Relaxed structures: Pm-3m ScPt(110) on P-421c Pd4S(100)

6 cells of ScPt(110) on 3 of Pd4S(100), with [1-11] along [001]; the film is strained by −1.5% and −4.2% in the plane and +3.1% along its normal. The learned potential PET-MAD placed the film on the substrate, for up to three pairs of terminations. DFT then relaxed up to 6 Å on each side of the interface, with the rest of the substrate held and the rest of the film rigid, and the same atoms of each slab alone.

The interface (60 Pd, 30 Pt, 15 S and 30 Sc atoms), relaxed in r2SCAN+rVV10:
135
Lattice="0 5.5993 0 -15.4069 0 0 0 0 38.4" pbc="T T F"
S -12.692 3.043 7.549
S -7.556 3.043 7.549
S -2.421 3.043 7.549
Pd -11.534 4.874 8.43
Pd -6.399 4.874 8.43
Pd -1.263 4.874 8.43
Pd -10.922 2.087 8.648
Pd -5.787 2.087 8.648
Pd -0.651 2.087 8.648
Pd -13.486 1.226 8.828
Pd -8.35 1.226 8.828
Pd -3.215 1.226 8.828
Pd -14.101 4.008 9.101
Pd -8.965 4.008 9.101
Pd -3.829 4.008 9.101
S -15.256 0.277 9.967
S -10.12 0.277 9.967
S -4.984 0.277 9.967
Pd -11.864 3.659 10.803
Pd -6.728 3.659 10.803
Pd -1.593 3.659 10.803
Pd -12.016 0.851 11.234
Pd -6.88 0.851 11.234
Pd -1.744 0.851 11.234
Pd -14.608 2.11 11.388
Pd -9.472 2.11 11.388
Pd -4.337 2.11 11.388
Pd -14.33 4.847 11.819
Pd -9.195 4.847 11.819
Pd -4.059 4.847 11.819
S -12.816 2.806 12.661
S -7.68 2.806 12.661
S -2.545 2.806 12.661
Pd -11.463 4.717 13.351
Pd -6.328 4.717 13.351
Pd -1.192 4.717 13.351
Pd -11.029 1.918 13.785
Pd -5.893 1.918 13.785
Pd -0.757 1.918 13.785
Pd -13.596 0.882 13.969
Pd -8.461 0.882 13.969
Pd -3.325 0.882 13.969
Pd -14.039 3.696 14.373
Pd -8.905 3.689 14.365
Pd -3.785 3.697 14.386
S -0.036 0.08 15.119
S -5.163 0.016 15.16
S -10.289 0.086 15.161
Pd -6.465 3.686 15.95
Pd -1.332 3.746 15.893
Pd -11.57 3.772 15.887
Pd -6.99 0.849 16.429
Pd -12.141 0.922 16.414
Pd -1.854 0.859 16.417
Pd -4.445 1.804 16.617
Pd -14.724 1.906 16.599
Pd -9.599 1.873 16.635
Pd -14.279 4.742 16.893
Pd -9.089 4.672 16.909
Pd -3.971 4.635 16.987
S -2.578 2.834 17.51
S -12.88 2.976 17.491
S -7.746 2.797 17.612
Pd -6.595 4.467 18.843
Pd -1.509 4.602 18.799
Pd -11.762 4.617 18.879
Pd -1.281 1.698 19.11
Pd -14.222 0.518 19.177
Pd -9.368 0.524 19.187
Pd -6.582 1.573 19.182
Pd -11.821 1.779 19.174
Pd -14.452 3.312 19.238
Pd -4.052 2.658 19.319
Pd -9.265 3.325 19.33
Pd -4.111 5.554 19.441
Sc -7.777 0.005 21.099
Sc -0.091 5.284 21.149
Sc -12.859 3.606 21.199
Sc -5.22 3.917 21.239
Sc -2.687 1.485 21.279
Sc -10.277 1.886 21.328
Pt -2.57 4.262 21.427
Pt -10.382 4.704 21.471
Pt -12.879 0.785 21.565
Pt -5.307 1.138 21.608
Pt -0.096 2.45 21.558
Pt -7.705 2.863 21.596
Pt -14.158 4.514 23.622
Pt -1.301 0.721 23.689
Pt -9.06 0.932 23.689
Sc -14.159 1.726 23.727
Pt -3.9 2.724 23.701
Pt -11.606 2.776 23.677
Sc -1.325 3.553 23.707
Sc -9.049 3.756 23.716
Pt -6.513 4.781 23.654
Sc -11.607 5.547 23.749
Sc -3.899 5.503 23.715
Sc -6.497 1.927 23.802
Pt -12.889 0.875 26.11
Pt -5.186 0.875 26.11
Sc -10.322 1.808 26.11
Sc -2.618 1.808 26.11
Pt -7.754 2.741 26.11
Pt -0.05 2.741 26.11
Sc -12.889 3.674 26.11
Sc -5.186 3.674 26.11
Pt -10.322 4.607 26.11
Pt -2.618 4.607 26.11
Sc -7.754 5.541 26.11
Sc -0.05 5.541 26.11
Sc -14.178 1.801 28.45
Sc -6.474 1.801 28.45
Sc -9.042 3.667 28.45
Sc -1.339 3.667 28.45
Sc -11.61 5.534 28.45
Sc -3.906 5.534 28.45
Pt -9.044 0.87 28.529
Pt -1.341 0.87 28.529
Pt -11.612 2.736 28.529
Pt -3.909 2.736 28.529
Pt -14.18 4.603 28.529
Pt -6.476 4.603 28.529
Pt -12.896 0.866 30.609
Pt -5.193 0.866 30.609
Pt -7.761 2.732 30.609
Pt -0.057 2.732 30.609
Pt -10.329 4.599 30.609
Pt -2.625 4.599 30.609
Sc -10.329 1.801 30.908
Sc -2.626 1.801 30.908
Sc -12.897 3.668 30.908
Sc -5.194 3.668 30.908
Sc -7.761 5.534 30.908
Sc -0.058 5.534 30.908

The strained slab of Pm-3m ScPt(110) alone (30 Pt and 30 Sc atoms), relaxed in r2SCAN+rVV10:
60
Lattice="0 5.5993 0 -15.4069 0 0 0 0 23.04" pbc="T T F"
Sc -10.341 1.829 6.685
Sc -2.638 1.828 6.685
Sc -12.909 3.695 6.684
Sc -5.206 3.695 6.685
Sc -7.774 5.562 6.685
Sc -0.07 5.56 6.685
Pt -12.91 0.895 6.979
Pt -5.206 0.896 6.98
Pt -7.774 2.763 6.979
Pt -0.07 2.761 6.979
Pt -10.341 4.629 6.979
Pt -2.638 4.627 6.979
Pt -9.058 0.897 9.087
Pt -1.353 0.894 9.085
Pt -11.626 2.763 9.085
Pt -3.921 2.761 9.087
Pt -14.192 4.627 9.086
Pt -6.49 4.63 9.085
Sc -14.193 1.829 9.151
Sc -6.489 1.83 9.151
Sc -9.057 3.697 9.151
Sc -1.353 3.695 9.151
Sc -11.625 5.563 9.151
Sc -3.921 5.562 9.151
Pt -12.906 0.899 11.524
Pt -5.202 0.899 11.524
Sc -10.338 1.832 11.524
Sc -2.635 1.832 11.524
Pt -7.77 2.765 11.524
Pt -0.067 2.765 11.524
Sc -12.906 3.699 11.524
Sc -5.202 3.699 11.524
Pt -10.338 4.632 11.524
Pt -2.635 4.632 11.524
Sc -7.77 5.565 11.524
Sc -0.067 5.565 11.524
Pt -9.06 0.894 13.943
Pt -1.357 0.894 13.943
Sc -14.194 1.825 13.863
Sc -6.491 1.825 13.863
Pt -11.628 2.761 13.943
Pt -3.925 2.761 13.943
Sc -9.059 3.692 13.863
Sc -1.355 3.692 13.863
Pt -14.196 4.627 13.943
Pt -6.493 4.627 13.943
Sc -11.626 5.558 13.863
Sc -3.923 5.558 13.863
Pt -12.913 0.89 16.023
Pt -5.209 0.89 16.023
Pt -7.777 2.757 16.023
Pt -0.074 2.757 16.023
Pt -10.345 4.623 16.023
Pt -2.641 4.623 16.023
Sc -10.346 1.826 16.321
Sc -2.642 1.826 16.321
Sc -12.913 3.692 16.321
Sc -5.21 3.692 16.321
Sc -7.778 5.559 16.321
Sc -0.074 5.559 16.321

The interface (60 Pd, 30 Pt, 15 S and 30 Sc atoms), relaxed in r2SCAN+rVV10:
135
Lattice="0 5.5993 0 -15.4069 0 0 0 0 38.4" pbc="T T F"
Pd -12.019 5.065 7.669
Pd -6.883 5.065 7.669
Pd -1.748 5.065 7.669
Pd -11.274 2.45 8.07
Pd -6.139 2.45 8.07
Pd -1.003 2.45 8.07
Pd -14.446 4.241 8.364
Pd -9.311 4.241 8.364
Pd -4.175 4.241 8.364
Pd -13.738 1.624 8.479
Pd -8.602 1.624 8.479
Pd -3.467 1.624 8.479
S -10.489 0.487 8.893
S -5.353 0.487 8.893
S -0.218 0.487 8.893
Pd -12.291 3.959 10.088
Pd -7.155 3.959 10.088
Pd -2.02 3.959 10.088
Pd -12.051 1.111 10.566
Pd -6.916 1.111 10.566
Pd -1.78 1.111 10.566
Pd -14.85 2.837 10.84
Pd -9.715 2.837 10.84
Pd -4.579 2.837 10.84
Pd -14.605 5.594 10.905
Pd -9.469 5.594 10.905
Pd -4.334 5.594 10.905
S -12.851 2.82 11.963
S -7.715 2.82 11.963
S -2.579 2.82 11.963
Pd -11.463 4.717 12.641
Pd -6.328 4.717 12.641
Pd -1.192 4.717 12.641
Pd -11.029 1.918 13.076
Pd -5.893 1.918 13.076
Pd -0.757 1.918 13.076
Pd -13.596 0.882 13.26
Pd -8.461 0.882 13.26
Pd -3.325 0.882 13.26
Pd -14.031 3.682 13.694
Pd -8.895 3.682 13.694
Pd -3.76 3.682 13.694
S -5.159 0.003 14.448
S -15.383 0.017 14.478
S -10.269 5.582 14.5
Pd -11.609 3.689 15.228
Pd -6.512 3.671 15.172
Pd -1.33 3.719 15.17
Pd -1.86 0.963 15.556
Pd -12.06 0.908 15.704
Pd -6.937 0.806 15.753
Pd -9.504 1.856 15.841
Pd -4.466 1.883 15.826
Pd -14.64 1.879 15.882
Pd -14.127 4.704 16.286
Pd -3.962 4.696 16.304
Pd -9.107 4.626 16.379
S -2.652 2.822 16.832
S -7.663 2.776 16.944
S -12.825 2.806 17.036
Pd -1.19 4.908 17.55
Pd -6.324 4.481 17.876
Pd -11.635 4.674 17.932
Pd -0.828 2.291 18.192
Pd -8.228 0.993 18.373
Pd -3.279 1.039 18.369
Pd -10.976 1.953 18.362
Pd -13.541 1.219 18.83
Pd -8.7 3.612 19.046
Pd -3.231 3.788 18.987
Pd -14.213 3.959 18.956
Pd -5.751 2.088 19.084
S -0.24 0.336 19.254
S -10.03 5.536 19.33
S -4.95 5.426 19.435
Sc -12.123 3.654 20.488
Sc -7.159 5.406 20.736
Sc -1.813 1.81 20.833
Sc -9.659 1.782 21.054
Sc -4.598 3.571 21.216
Pt -12.227 0.967 21.436
Pt -4.312 0.965 21.45
Pt -7.151 2.602 21.435
Pt -14.693 2.653 21.412
Pt -1.986 4.552 21.448
Sc -14.664 5.391 21.371
Pt -9.74 4.491 21.547
Pt -8.351 0.709 23.431
Pt -0.684 0.825 23.494
Pt -3.217 2.566 23.544
Pt -10.95 2.734 23.515
Sc -5.822 1.651 23.583
Sc -13.479 1.789 23.61
Sc -8.375 3.542 23.625
Sc -0.683 3.57 23.573
Pt -5.827 4.479 23.569
Sc -3.23 5.406 23.616
Sc -10.968 5.518 23.62
Pt -13.513 4.557 23.737
Pt -12.235 0.773 25.977
Pt -4.532 0.773 25.977
Sc -9.668 1.706 25.977
Sc -1.964 1.706 25.977
Pt -14.803 2.64 25.977
Pt -7.1 2.64 25.977
Sc -12.235 3.573 25.977
Sc -4.532 3.573 25.977
Pt -9.668 4.506 25.977
Pt -1.964 4.506 25.977
Sc -14.803 5.439 25.977
Sc -7.1 5.439 25.977
Sc -13.524 1.699 28.317
Sc -5.82 1.699 28.317
Sc -8.388 3.566 28.317
Sc -0.685 3.566 28.317
Sc -10.956 5.432 28.317
Sc -3.253 5.432 28.317
Pt -8.39 0.768 28.396
Pt -0.687 0.768 28.396
Pt -10.958 2.635 28.396
Pt -3.255 2.635 28.396
Pt -13.526 4.501 28.396
Pt -5.822 4.501 28.396
Pt -12.242 0.764 30.476
Pt -4.539 0.764 30.476
Pt -14.81 2.631 30.476
Pt -7.107 2.631 30.476
Pt -9.675 4.497 30.476
Pt -1.971 4.497 30.476
Sc -9.675 1.7 30.775
Sc -1.972 1.7 30.775
Sc -12.243 3.566 30.775
Sc -4.54 3.566 30.775
Sc -14.811 5.433 30.775
Sc -7.107 5.433 30.775
